Relaxed surfaces of AsSbS3 (Pnma)

Miller indices refer to the conventional cell with roughly a = 11.6 Å, b = 3.7 Å, c = 10.9 Å. A slab's termination, or an adsorbate's site, needn't be the most stable one. Unless it was free, the lattice is the bulk crystal's, which may come from another functional.

A (100) slab (4 As, 12 S and 4 Sb atoms), relaxed in r2SCAN+rVV10:
20
Lattice="3.685 0 0 0 10.8983 0 0 0 24.9445" pbc="T T F"
S 2.764 7.548 7.14
Sb 0.921 5.79 7.927
S 0.921 10.328 7.918
As 2.764 9.145 8.822
S 2.764 4.017 9.07
S 0.921 6.832 10.129
As 0.921 1.88 10.212
S 2.764 0.578 10.995
Sb 2.764 5.111 11.279
S 0.921 3.264 12.018
S 2.764 8.713 12.927
Sb 0.921 10.56 13.666
S 0.921 6.027 13.949
As 2.764 7.329 14.733
S 2.764 1.383 14.815
S 0.921 9.467 15.874
As 0.921 3.695 16.123
Sb 2.764 0.34 17.017
S 2.764 4.879 17.026
S 0.921 2.099 17.804

A (101) slab (8 As, 24 S and 8 Sb atoms), relaxed in r2SCAN+rVV10:
40
Lattice="3.685 0 0 0 15.9269 0 0 0 31.2668" pbc="T T F"
S 0.921 0.349 7.716
S 2.764 3.163 8.718
S 2.764 6.652 8.882
As 2.764 0.886 9.091
As 0.921 8.079 9.331
S 2.764 10.53 10.131
Sb 0.921 4.025 10.46
Sb 0.921 12.511 10.633
S 0.921 1.743 11.39
S 2.764 14.285 11.504
S 0.921 7.796 11.579
Sb 2.764 9.6 12.43
S 2.764 4.497 12.546
S 0.921 11.614 12.908
Sb 2.764 2.165 13.345
As 2.764 13.966 13.767
S 0.921 15.417 14.156
As 0.921 5.157 14.874
S 0.921 8.362 14.913
S 0.921 2.909 15.197
S 2.764 10.993 16.07
S 2.764 5.54 16.354
As 2.764 8.746 16.393
S 2.764 14.413 17.11
As 0.921 15.864 17.5
Sb 0.921 11.738 17.922
S 2.764 2.288 18.359
S 0.921 9.406 18.72
Sb 0.921 4.302 18.837
S 2.764 6.107 19.688
S 0.921 15.545 19.762
S 2.764 12.16 19.877
Sb 2.764 1.392 20.634
Sb 2.764 9.877 20.807
S 0.921 3.373 21.135
As 2.764 5.824 21.935
As 0.921 13.017 22.176
S 0.921 7.25 22.385
S 0.921 10.739 22.549
S 2.764 13.553 23.551

A (201) slab (12 As, 36 S and 12 Sb atoms), relaxed in r2SCAN+rVV10 with the first 38 atoms held:
60
Lattice="3.685 0 0 0 24.6979 0 0 0 31.9949" pbc="T T F"
Sb 0.921 10.024 12.265
As 0.921 5.525 12.507
S 2.764 7.976 12.481
S 2.764 11.994 12.472
S 2.764 4.017 12.624
S 0.921 22.545 12.615
Sb 2.764 15.979 12.676
S 2.764 0.681 13.024
As 0.921 19.34 13.288
As 2.764 23.289 13.932
S 0.921 17.25 14.196
Sb 0.921 1.952 14.544
S 0.921 13.914 14.596
S 2.764 20.084 14.605
S 0.921 5.937 14.748
S 0.921 9.955 14.739
As 2.764 12.406 14.713
Sb 2.764 7.907 14.955
S 0.921 24.634 15.981
S 2.764 2.915 16.364
Sb 0.921 19.642 17.39
As 0.921 15.143 17.632
S 2.764 17.594 17.606
S 2.764 21.612 17.597
S 0.921 7.465 17.74
S 2.764 13.635 17.749
Sb 2.764 0.899 17.801
S 2.764 10.299 18.149
As 0.921 4.26 18.413
As 2.764 8.209 19.057
S 0.921 2.17 19.321
S 2.764 5.004 19.73
Sb 0.921 11.57 19.669
S 0.921 23.532 19.721
As 2.764 22.024 19.838
S 0.921 15.555 19.873
S 0.921 19.573 19.864
Sb 2.764 17.525 20.08
Sb 0.921 0.424 7.227
S 2.764 2.361 7.377
S 2.764 19.028 7.386
As 0.921 20.532 7.404
S 2.764 23.052 7.385
S 0.921 12.577 7.812
S 2.764 15.544 7.986
As 2.764 13.472 8.983
S 0.921 4.437 9.39
Sb 0.921 16.893 9.395
As 2.764 2.957 9.599
S 0.921 20.946 9.626
S 0.921 0.3 9.665
Sb 2.764 22.944 9.844
S 0.921 14.977 10.956
S 2.764 17.967 11.227
S 0.921 9.668 21.221
S 2.764 12.671 21.378
Sb 2.764 10.834 22.975
As 0.921 14.253 23.282
S 0.921 12.212 24.357
S 2.764 15.195 24.415

A (301) slab (12 As, 36 S and 12 Sb atoms), relaxed in r2SCAN+rVV10 with the first 28 atoms held:
60
Lattice="3.685 0 0 0 34.6966 0 0 0 27.5845" pbc="T T F"
Sb 2.764 24.826 11.631
S 0.921 22.847 11.717
Sb 2.764 8.046 11.832
As 0.921 11.46 11.942
As 2.764 15.461 11.995
Sb 0.921 18.875 12.104
S 2.764 4.074 12.219
Sb 0.921 2.095 12.306
S 2.764 0.101 12.822
S 0.921 9.527 13.148
S 2.764 12.39 13.134
As 0.921 32.378 13.21
S 2.764 30.904 13.548
S 0.921 17.094 13.823
S 2.764 20.096 13.762
S 0.921 6.287 14.037
As 2.764 4.813 14.375
S 2.764 27.664 14.436
S 0.921 24.8 14.45
S 0.921 2.393 14.763
Sb 2.764 0.399 15.279
S 0.921 33.116 15.365
Sb 2.764 18.315 15.48
As 0.921 21.73 15.59
As 2.764 25.731 15.643
Sb 0.921 29.145 15.752
S 2.764 14.344 15.867
Sb 0.921 12.364 15.954
S 2.764 6.626 7.311
S 0.921 3.666 7.788
Sb 0.921 8.219 8.451
S 2.764 28.591 8.598
As 2.764 4.807 8.724
Sb 0.921 26.64 8.743
S 2.764 24.621 9.178
As 0.921 22.137 9.555
S 2.764 20.66 9.749
S 2.764 9.654 9.986
S 0.921 6.669 10.327
S 0.921 30.913 10.336
As 2.764 29.458 10.716
S 0.921 14.525 10.809
S 2.764 17.404 10.806
S 0.921 26.87 11.166
S 2.764 10.32 16.418
S 0.921 19.787 16.778
S 2.764 22.665 16.776
As 0.921 7.732 16.868
S 2.764 6.277 17.248
S 2.764 30.521 17.257
S 0.921 27.536 17.599
S 0.921 16.53 17.836
As 2.764 15.053 18.03
S 0.921 12.57 18.406
Sb 2.764 10.551 18.842
As 0.921 32.383 18.861
S 0.921 8.599 18.986
Sb 2.764 28.971 19.133
S 2.764 33.525 19.796
S 0.921 30.564 20.274

A (013) slab (20 As, 60 S and 20 Sb atoms), relaxed in r2SCAN+rVV10 with the first 36 atoms held:
100
Lattice="11.6144 0 0 0 15.5236 0 0 0 25.8109" pbc="T T F"
S 0.531 1.093 10.672
S 2.429 6.204 10.736
S 5.276 8.855 10.672
S 3.379 13.966 10.736
Sb 1.685 3.603 10.751
Sb 4.123 11.364 10.751
As 6.452 6.033 10.91
As 10.97 13.795 10.91
As 5.163 2.061 12.314
As 0.645 9.823 12.314
S 9.186 1.89 12.487
Sb 9.93 4.491 12.473
S 8.236 9.652 12.487
Sb 7.492 12.253 12.473
S 11.083 7.001 12.552
S 6.338 14.763 12.552
S 4.35 4.269 12.699
S 1.457 12.031 12.699
S 7.264 6.449 13.112
S 10.158 14.211 13.112
S 3.379 1.066 13.323
S 0.531 3.717 13.259
Sb 1.685 6.227 13.338
S 2.429 8.828 13.323
S 5.276 11.479 13.259
Sb 4.123 13.988 13.338
As 10.97 0.895 13.497
As 6.452 8.657 13.497
As 5.163 4.685 14.901
As 0.645 12.447 14.901
S 6.338 1.863 15.139
S 9.186 4.514 15.075
Sb 9.93 7.116 15.06
S 11.083 9.625 15.139
S 8.236 12.276 15.075
Sb 7.492 14.877 15.06
S 10.939 1.631 7.36
S 8.309 4.218 7.36
Sb 7.654 6.604 7.397
S 6.483 9.393 7.36
S 9.113 11.98 7.36
Sb 9.767 14.366 7.397
As 0.518 4.714 7.653
S 1.236 6.935 7.705
As 5.289 12.476 7.653
S 4.571 14.697 7.705
S 5.348 6.099 7.976
S 0.46 13.861 7.976
S 2.367 3.613 8.189
S 3.441 11.375 8.189
Sb 1.357 0.703 8.326
Sb 4.45 8.465 8.326
S 7.378 1.276 8.435
S 10.044 9.038 8.435
As 6.564 3.319 8.486
As 10.858 11.08 8.486
Sb 9.715 1.811 9.64
Sb 7.706 9.573 9.64
S 11.145 4.518 9.761
As 0.61 7.382 9.837
S 6.277 12.28 9.761
As 5.197 15.144 9.837
S 8.285 7.014 9.865
S 9.136 14.776 9.865
S 4.291 1.76 10.155
S 1.516 9.522 10.155
S 7.264 3.908 10.691
S 10.158 11.67 10.691
S 4.35 6.81 15.119
S 1.457 14.572 15.119
S 10.098 1.196 15.656
S 7.323 8.958 15.656
S 3.329 3.704 15.946
S 2.478 11.466 15.946
As 11.005 3.336 15.974
As 6.417 11.098 15.974
S 0.47 6.2 16.05
S 5.338 13.962 16.05
Sb 3.908 1.145 16.171
Sb 1.899 8.907 16.171
As 5.051 7.399 17.325
As 0.757 15.161 17.325
S 1.571 1.68 17.375
S 4.236 9.442 17.375
Sb 7.164 2.253 17.485
Sb 10.257 10.015 17.485
S 9.248 7.105 17.622
S 8.174 14.867 17.622
S 6.267 4.619 17.835
S 11.155 12.381 17.835
S 10.378 3.783 18.106
S 7.043 11.545 18.106
As 11.096 6.004 18.158
As 6.325 13.766 18.158
Sb 3.96 4.114 18.414
Sb 1.847 11.876 18.414
S 5.132 1.325 18.451
S 3.305 6.5 18.451
S 0.675 9.087 18.451
S 2.502 14.262 18.451
